Relaxed crystal structures

Ag2Al2Te3Se (C2), relaxed in r2SCAN:
{"group": "C2", "cell": {"a": 13.247, "b": 6.318, "c": 6.253, "beta": 117.07}, "sites": [["Ag", "4c", 0.1197, 0, 0.8596], ["Al", "4c", 0.1202, 0.4779, 0.382], ["Te", "2a", 0, 0.7093, 0], ["Te", "4c", 0.2499, 0.7349, 0.729], ["Se", "2b", 0, 0.2712, 0.5]]}
